Relaxed point defects in HfZr5N5 (C2/m)

Each is one defect in a periodic cell, named by the atoms that it adds and removes. Nearby atoms may have rearranged, and its site needn't be the most stable one. Unless it was free, the lattice is the bulk crystal's, which may come from another functional.

O in place of one N atom (Hf6N29OZr30), relaxed in r2SCAN:
66
Lattice="-3.0651 6.8862 -6.1137 -6.1301 0 -12.2274 -10.2545 0 0.0009" pbc="T T T"
Zr -15.353 4.596 -15.283
Zr -7.227 2.307 -14.257
Zr -12.354 4.59 -14.26
N -12.244 2.297 -14.219
N -17.373 4.602 -14.222
Zr -14.302 2.294 -13.213
N -9.24 2.3 -13.213
N -14.364 4.593 -13.215
Zr -9.172 4.597 -13.228
N -11.263 0.002 -12.224
Hf -11.255 2.304 -12.222
N -6.121 2.281 -12.208
Hf -16.385 4.586 -12.232
N -11.251 4.594 -12.226
Zr -13.292 0.002 -11.238
N -8.122 0.002 -11.229
N -13.268 2.292 -11.236
Zr -8.203 2.296 -11.227
Zr -13.335 4.585 -11.234
N -8.142 4.594 -11.237
O -5.146 0.002 -10.264
Zr -10.146 0.002 -10.193
Zr -15.28 2.345 -10.182
N -10.262 2.3 -10.23
Zr -10.15 4.592 -10.194
N -5.139 4.601 -10.232
Zr -7.18 0.002 -9.151
Zr -12.288 2.294 -9.169
Zr -7.16 4.596 -9.165
N -9.173 0.002 -8.104
Zr -4.138 0.002 -8.108
N -14.308 2.289 -8.108
Zr -9.289 2.3 -8.147
N -9.179 4.593 -8.106
Zr -4.162 4.584 -8.143
Zr -11.225 0.002 -7.11
N -6.179 0.002 -7.105
N -11.299 2.297 -7.101
Zr -6.107 2.293 -7.114
Zr -11.237 4.596 -7.099
N -6.175 4.59 -7.099
N -13.314 0.002 -6.114
Hf -8.189 0.002 -6.105
Hf -13.319 2.304 -6.118
N -8.186 2.296 -6.112
Hf -8.19 4.586 -6.109
N -3.056 4.61 -6.094
N -10.202 0.002 -5.124
Zr -5.146 0.002 -5.126
Zr -10.27 2.305 -5.12
N -5.077 2.296 -5.123
N -10.203 4.599 -5.122
Zr -5.138 4.594 -5.113
Zr -12.208 0.002 -4.072
N -7.197 0.002 -4.118
Zr -7.085 2.298 -4.081
N -2.074 2.29 -4.119
Zr -12.215 4.546 -4.068
N -7.197 4.591 -4.117
Zr -9.213 0.002 -3.061
Zr -4.095 2.295 -3.051
N -11.248 0.002 -2
Zr -6.229 0.002 -2.035
N -8.241 0.002 -0.976
Zr -3.057 0.002 -0.98
Hf -10.288 0.002 -0.077

One interstitial He atom (HeHf5N25Zr25), relaxed in r2SCAN with the lattice free:
56
Lattice="-5.1353 6.8881 -0.0118 3.0787 6.8838 6.1174 7.2053 2.3104 -6.128" pbc="T T T"
Zr 5.117 4.607 -5.147
N 3.063 4.599 -4.152
N 3.047 9.189 -4.157
Zr 3.183 6.894 -4.116
Zr 6.17 6.787 -3.051
Zr 1.039 9.195 -3.084
Zr 4.025 4.586 -2.053
Zr -1.095 6.891 -2.072
Zr 9.184 6.895 -2.059
Zr 4.039 9.166 -2.065
N 4.142 6.875 -2.004
N -0.985 9.188 -2.018
N 4.159 11.476 -2.021
Zr 2.09 2.305 -1.013
N 2.025 4.599 -0.999
N -3.125 6.894 -1.015
Zr 2.09 6.894 -1.031
N 7.174 6.874 -0.992
N 2.026 9.189 -1.012
Zr 7.236 9.167 -1.014
Zr 2.102 11.475 -1.01
N 7.168 11.474 -1.024
N -0.003 2.297 -0.007
Hf 0.007 4.573 -0.044
N 0.007 6.884 -0.001
Hf 5.146 6.881 -0.011
Hf 0.009 9.178 -0.022
N 5.154 9.178 -0.03
N 0.009 11.473 -0.015
Hf 5.15 11.476 -0.028
N 5.151 13.779 -0.032
Zr -2.135 6.918 0.924
N -2.015 4.6 0.964
Zr 3.064 4.582 0.977
N 3.141 6.892 0.97
N -2.014 9.196 0.968
Zr 3.072 9.189 0.971
N 8.268 9.188 0.974
N 3.133 11.482 0.965
Zr 3.066 13.776 0.963
N 0.999 4.593 1.97
Zr 1.199 6.923 2.018
N 6.144 6.891 1.97
Zr -4.027 9.18 2.019
N 1.003 9.199 1.972
Zr 6.257 9.187 2.019
Zr 1.126 11.48 2.019
He -0.707 6.19 2.194
Zr -1.028 9.167 3.04
Zr 4.119 11.48 3.033
Zr 4.135 6.886 3.053
N 2.097 6.879 4.119
Zr 1.977 9.177 4.063
N 2.089 11.479 4.103
Zr 0.02 11.464 5.084
Hf 3.068 6.888 6.101

One interstitial B atom (BHf6N30Zr30), relaxed in r2SCAN with the lattice free:
67
Lattice="-3.0698 -6.8873 -6.1399 6.1396 0 12.2799 -10.2672 0 -0.0005" pbc="T T T"
Zr -10.293 -6.884 -5.142
Zr -12.244 -4.614 -4.103
Zr -9.237 -4.564 -3.069
Zr -6.229 -4.614 -2.035
N -1 -4.599 -1.999
N -6.135 -2.302 -1.994
Zr -1.07 -2.302 -2.045
Zr -8.18 -6.884 -0.996
N -8.248 -4.594 -0.989
Zr -3.057 -4.601 -0.997
Zr -8.195 -2.302 -0.996
N -3.15 -2.302 -0.993
N -5.138 -4.594 0.007
Hf -0.007 -4.599 0.015
Hf -5.137 -2.302 0.02
N -0.006 -2.302 0.02
N -5.138 -0.009 0.007
Hf -0.007 -0.004 0.015
Zr -7.224 -4.606 0.998
N -2.018 -4.592 0.986
N -7.15 -2.302 1.028
Zr -2.093 -2.302 0.989
N -2.018 -0.011 0.986
Zr -9.174 -6.877 2.037
Zr -4.017 -4.597 2.038
N 0.992 -4.59 2.004
N -4.149 -2.302 2.009
Zr -4.017 -0.006 2.038
N 0.992 -0.013 2.004
Zr -9.164 -2.302 2.061
Zr -1.033 -4.596 3.071
Zr -6.167 -2.302 3.071
Zr -1.033 -0.007 3.071
Zr -3.159 -6.877 4.105
N -3.059 -4.59 4.139
Zr 1.951 -4.597 4.105
N -8.185 -2.302 4.133
Zr -3.169 -2.302 4.082
N -3.059 -0.013 4.139
Zr 1.951 -0.006 4.105
Zr -5.11 -4.606 5.144
N -5.184 -2.302 5.114
N -0.049 -4.592 5.157
Zr 0.026 -2.302 5.154
N -0.049 -0.011 5.157
N -7.196 -4.594 6.135
Hf -2.06 -4.599 6.128
Hf -7.196 -2.302 6.123
N -2.061 -2.302 6.123
N -7.196 -0.009 6.135
Hf -2.06 -0.004 6.128
N -4.086 -4.594 7.132
Zr 0.991 -4.601 7.14
Zr -4.138 -2.302 7.138
N 1.084 -2.302 7.136
N -4.086 -0.009 7.132
Zr 0.991 -0.002 7.14
N -1.066 -4.599 8.141
N 4.069 -2.302 8.137
N -1.066 -0.004 8.141
Zr -0.997 -2.302 8.188
B -3.097 -2.302 9.211
Zr 2.037 -2.302 9.211
Zr -3.097 -0.04 9.211
N 5.139 -0.004 10.281
N -2.108 -0.009 11.291
Zr 3.083 -0.002 11.283

One interstitial Co atom (CoHf6N30Zr30), relaxed in r2SCAN with the lattice free:
67
Lattice="-3.0721 -6.92 -6.142 6.1442 0 12.2839 -10.278 0 0.001" pbc="T T T"
N -8.221 -6.905 -6.117
Hf -3.075 -6.907 -6.122
Zr -10.309 -6.91 -5.121
N -5.1 -6.902 -5.128
N -2.085 -6.903 -4.116
Zr -4.112 -6.899 -3.052
Zr -9.251 -4.654 -3.052
N -6.14 -6.903 -1.989
Zr -6.244 -4.604 -2.015
N -1.026 -4.624 -1.979
N -6.121 -2.291 -1.972
Zr -1.117 -2.291 -2.01
Zr -8.194 -6.91 -0.983
N -3.125 -6.902 -0.977
N -8.255 -4.62 -0.96
Zr -3.069 -4.601 -0.966
N -3.146 -2.291 -0.971
Zr -8.184 -2.291 -0.949
Hf -5.15 -6.907 0.017
N -0.004 -6.905 0.012
N -5.149 -4.597 0.025
Hf -0.003 -4.595 0.02
Hf -5.15 -2.291 0.038
N -0.026 -2.291 0.057
N -7.176 -6.882 0.998
Zr -2.084 -6.901 1.003
Zr -7.237 -4.593 1.021
N -2.028 -4.6 1.014
N -7.169 -2.291 1.036
Zr -2.101 -2.291 1.021
N -4.127 -6.878 2.016
N 0.987 -4.6 2.026
N -4.151 -2.291 2.021
Zr -9.187 -6.898 2.053
Zr -4.035 -4.578 2.058
Zr -9.18 -2.291 2.079
Zr -4.035 -0.004 2.058
Zr -6.179 -6.848 3.09
Zr -1.04 -4.603 3.089
Zr -6.179 -2.291 3.09
Zr -3.172 -6.898 4.127
Zr 1.955 -4.578 4.121
Zr -3.178 -2.291 4.101
Zr 1.955 -0.004 4.121
N 2.046 -6.878 4.163
N -3.067 -4.6 4.153
N 2.07 -2.291 4.158
N -5.19 -2.291 5.144
N -5.183 -6.882 5.182
Zr 0.003 -6.901 5.176
Zr -5.121 -4.593 5.159
N -0.053 -4.6 5.165
Zr 0.021 -2.291 5.158
N -2.054 -2.291 6.122
Hf 3.069 -2.291 6.141
Hf -2.078 -4.595 6.159
N 3.068 -4.597 6.154
N -4.103 -4.62 7.14
Zr 0.988 -4.601 7.145
Zr -4.174 -2.291 7.129
N 1.066 -2.291 7.15
Zr -6.114 -4.604 8.195
N -1.055 -4.624 8.158
Zr -0.964 -2.291 8.189
N 4.04 -2.291 8.151
Co -3.107 -2.291 9.232
Zr 2.032 -2.291 9.231

One interstitial O atom (Hf6N30OZr30), relaxed in r2SCAN with the lattice free:
67
Lattice="-3.0594 -6.868 -6.1391 6.1188 0 12.2783 -10.2381 0 0.0022" pbc="T T T"
Zr -10.257 -6.852 -5.149
Zr -7.071 -6.858 -4.098
Zr -12.209 -4.599 -4.105
Zr -9.207 -4.61 -3.075
Zr -1.105 -6.858 -2.054
N -11.219 -4.553 -2.009
Zr -6.205 -4.599 -2.044
N -6.144 -2.291 -2.01
Zr -1.128 -2.291 -2.041
Zr -8.157 -6.852 -1.001
N -8.227 -4.554 -1.008
Zr -3.043 -4.593 -1.01
Zr -8.154 -2.291 -0.974
N -3.105 -2.291 -1.002
Hf -5.111 -6.859 -0.017
N -5.116 -4.576 -0.001
Hf -0.005 -4.591 0.005
N -10.232 -2.291 -0.03
Hf -5.099 -2.291 -0.008
N -5.116 -0.006 -0.001
Zr -2.073 -6.857 0.997
Zr -7.197 -4.598 0.99
N -2.01 -4.571 0.978
N -7.123 -2.291 0.988
Zr -2.08 -2.291 0.982
N -2.01 -0.011 0.978
Zr -9.149 -6.851 2.034
Zr -4.011 -4.591 2.041
N 0.988 -4.562 1.991
Zr -9.138 -2.291 2.045
N -4.131 -2.291 1.996
N 0.988 -0.02 1.991
Zr -6.147 -6.84 3.064
Zr -1.028 -4.569 3.063
Zr -6.147 -2.291 3.064
Zr -1.028 -0.013 3.063
Zr -3.145 -6.851 4.095
N -3.045 -4.562 4.136
Zr 1.955 -4.591 4.086
N -8.163 -2.291 4.133
Zr -3.156 -2.291 4.084
N -3.045 -0.02 4.136
Zr 0.017 -6.857 5.129
Zr -5.097 -4.598 5.139
N -0.047 -4.571 5.149
N -5.172 -2.291 5.141
Zr 0.023 -2.291 5.145
N -0.047 -0.011 5.149
Hf 3.054 -6.859 6.144
N -7.178 -4.576 6.13
Hf -2.052 -4.591 6.122
Hf 3.043 -2.291 6.135
N -7.178 -0.006 6.13
N -2.063 -2.291 6.159
N -4.067 -4.554 7.137
Zr 0.986 -4.593 7.136
Zr -4.141 -2.291 7.103
N 1.048 -2.291 7.128
N -4.067 -0.028 7.137
N -1.076 -4.553 8.138
N -6.151 -2.291 8.139
N -1.076 -0.029 8.138
Zr -0.928 -2.291 8.167
O -3.088 -2.291 9.204
Zr 2.031 -2.291 9.203
N -5.1 -0.029 10.269
N -2.109 -0.028 11.271

One interstitial C atom (CHf6N30Zr30), relaxed in r2SCAN with the lattice free:
67
Lattice="-3.0656 -6.8822 -6.1341 6.1313 0 12.2683 -10.2522 0 -0.0011" pbc="T T T"
N -5.09 -6.881 -5.158
Zr -10.287 -6.862 -5.147
Zr -7.089 -6.869 -4.104
Zr -4.106 -6.876 -3.074
Zr -9.232 -4.523 -3.075
Zr -1.123 -6.869 -2.045
N -11.253 -4.568 -2.007
Zr -6.226 -4.604 -2.041
N -6.144 -2.286 -2.006
Zr -8.178 -6.862 -1.002
N -3.123 -6.881 -0.99
N -8.249 -4.567 -1.004
Zr -3.06 -4.584 -1.009
Zr -8.203 -2.286 -1.025
N -3.144 -2.286 -1.006
Hf -5.132 -6.866 -0.024
N -0.011 -6.88 -0.012
N -5.136 -4.574 -0.002
Hf -0.016 -4.588 0.009
Hf -5.137 -2.286 0.007
N -0.01 -2.286 -0.002
Zr -2.087 -6.87 0.995
Zr -7.221 -4.592 0.987
N -2.025 -4.573 0.976
N -7.148 -2.286 1.008
Zr -2.096 -2.286 0.978
Zr -9.173 -6.851 2.026
Zr -4.024 -4.585 2.031
N 0.981 -4.566 1.994
Zr -9.159 -2.286 2.046
N -4.151 -2.286 1.998
N 0.981 -0.006 1.994
Zr -1.041 -4.578 3.06
Zr -6.167 -2.286 3.059
Zr -3.16 -6.851 4.093
N -3.062 -4.566 4.127
Zr 1.942 -4.585 4.09
N -8.182 -2.286 4.121
Zr -3.175 -2.286 4.073
N -3.062 -0.006 4.127
Zr 0.006 -6.87 5.125
Zr -5.112 -4.592 5.132
N -0.057 -4.573 5.144
N -5.185 -2.286 5.111
Zr 0.015 -2.286 5.142
N -2.071 -6.88 6.132
Hf 3.05 -6.866 6.144
Hf -2.066 -4.588 6.111
N 3.055 -4.574 6.122
N -2.072 -2.286 6.122
Hf 3.055 -2.286 6.113
N -4.085 -4.567 7.122
Zr 0.978 -4.584 7.129
Zr -4.131 -2.286 7.144
N 1.063 -2.286 7.126
N -4.085 -0.005 7.122
N -1.081 -4.568 8.125
N -6.19 -2.286 8.125
N -1.081 -0.003 8.125
Zr -6.108 -4.604 8.16
Zr -1.02 -2.286 8.181
C -3.101 -2.286 9.194
Zr 2.025 -2.286 9.194
Zr -3.101 -0.049 9.194
Zr 5.07 -2.286 10.208
N -5.122 -0.003 10.262
N -2.118 -0.005 11.265

One interstitial Li atom (Hf6LiN30Zr30), relaxed in r2SCAN with the lattice free:
67
Lattice="-3.0682 -6.9168 -6.1327 6.1364 0 12.2654 -10.2727 0 0.0048" pbc="T T T"
N -2.08 -6.915 -4.129
Zr -9.24 -4.7 -3.061
N -6.127 -6.915 -1.998
Zr -6.244 -4.615 -2.033
N -1.01 -4.643 -1.999
N -6.117 -2.311 -1.986
Zr -1.163 -2.311 -2.007
N -8.247 -4.636 -0.98
Zr -3.057 -4.621 -0.988
N -3.145 -2.311 -0.978
Zr -8.157 -2.311 -0.919
N -5.143 -4.619 0.002
Hf -0.001 -4.613 -0.001
Hf -5.137 -2.311 0.015
N -0.014 -2.311 0.028
N -5.143 -0.003 0.002
Hf -0.001 -0.01 -0.001
N -7.164 -6.904 0.99
Zr -7.229 -4.613 1.003
N -2.018 -4.619 0.995
N -7.146 -2.311 1.031
Zr -2.092 -2.311 1.006
Zr -7.229 -0.01 1.003
N -2.018 -0.004 0.995
N -4.128 -6.897 2.005
Zr -4.03 -4.604 2.036
N 0.988 -4.624 2.003
N -4.146 -2.311 2.006
Zr -4.03 -0.019 2.036
Zr -9.171 -2.311 2.059
Zr -6.172 -6.84 3.072
Zr -1.035 -4.617 3.069
Zr -6.172 -2.311 3.072
Zr -1.035 -0.006 3.069
N 2.058 -6.897 4.134
N -3.059 -4.624 4.135
Zr 1.959 -4.604 4.102
N -8.197 -2.311 4.137
Zr -3.173 -2.311 4.084
Zr 1.959 -0.019 4.102
Zr -5.115 -4.613 5.14
N -0.052 -4.619 5.143
N -5.197 -2.311 5.112
Zr 0.021 -2.311 5.132
Zr -5.115 -0.01 5.14
N -0.052 -0.004 5.143
N -5.179 -6.904 5.153
N -7.201 -4.619 6.141
Hf -2.069 -4.613 6.139
Hf -7.206 -2.311 6.128
N -2.056 -2.311 6.11
N -7.201 -0.003 6.141
Hf -2.069 -0.01 6.139
N -4.096 -4.636 7.123
Zr 0.987 -4.621 7.126
Zr -4.186 -2.311 7.062
N 1.075 -2.311 7.116
Zr 0.987 -0.002 7.126
N -1.06 -4.643 8.137
Zr -0.908 -2.311 8.145
N 4.046 -2.311 8.124
Zr -6.099 -4.615 8.176
Zr -6.099 -0.008 8.176
Li -3.103 -2.311 9.204
Zr 2.033 -2.311 9.202
Zr -0.108 -0.008 10.232
Zr 3.079 -0.002 11.277

One interstitial F atom (FHf6N30Zr30, net moment 0.7 μB), relaxed in r2SCAN with the lattice free:
67
Lattice="-3.0633 -6.8614 -6.1538 6.1266 0 12.3076 -10.2612 0 0.0073" pbc="T T T"
Zr -12.21 -4.58 -4.09
Zr -9.226 -4.597 -3.066
N -11.241 -4.597 -1.985
Zr -6.243 -4.58 -2.041
N -6.112 -2.273 -2.006
Zr -1.094 -2.309 -2.044
N -8.25 -4.593 -0.975
Zr -3.046 -4.569 -0.992
Zr -8.186 -2.315 -0.986
N -3.115 -2.268 -1.004
Hf -10.253 -4.578 0.01
N -5.13 -4.589 0.013
N -10.259 -2.297 0.009
Hf -5.136 -2.307 0.013
Hf -10.23 -0.012 0.009
Zr -7.203 -4.57 1.009
N -2.012 -4.617 1.019
N -7.139 -2.292 0.997
Zr -2.082 -2.316 1.007
Zr -7.21 -0.012 1.022
N -1.998 -0.012 1.011
N 0.984 -4.612 2.021
N -4.148 -2.288 2.008
N 0.993 -0.012 2.006
Zr -4.034 -4.576 2.06
Zr -9.146 -2.305 2.063
Zr -4.036 -0.012 2.072
Zr -1.032 -4.403 3.084
Zr -6.163 -2.289 3.088
Zr -1.032 -0.012 3.084
N -3.048 -4.612 4.148
Zr 1.969 -4.576 4.109
Zr -3.179 -2.305 4.113
Zr 1.971 -0.012 4.097
N -8.178 -2.288 4.168
N -3.058 -0.012 4.163
N -0.052 -4.617 5.15
Zr -5.122 -4.57 5.168
N -5.187 -2.292 5.179
Zr 0.018 -2.316 5.161
Zr -5.115 -0.012 5.155
N -0.067 -0.012 5.158
N -7.195 -4.589 6.163
Hf -2.073 -4.578 6.167
Hf -7.19 -2.307 6.163
N -2.067 -2.297 6.167
Hf -2.096 -0.012 6.167
N 3.062 -0.012 6.203
N -4.075 -0.012 7.147
Zr 0.941 -0.012 7.051
N -4.076 -4.593 7.151
Zr 0.981 -4.569 7.161
Zr -4.14 -2.315 7.162
N 1.051 -2.268 7.173
N -1.085 -4.597 8.162
Zr -0.971 -2.309 8.213
N 4.047 -2.273 8.175
Zr -5.976 -0.012 8.174
N -1.025 -0.012 8.173
Zr 2.031 -2.482 9.238
Zr -3.1 -0.012 9.242
F 2.031 -0.012 9.238
Zr -0.223 -0.012 10.31
N 5.087 -0.012 10.304
N -2.124 -0.012 11.337
Zr 3.121 -0.012 11.426
N 1 -0.012 12.274
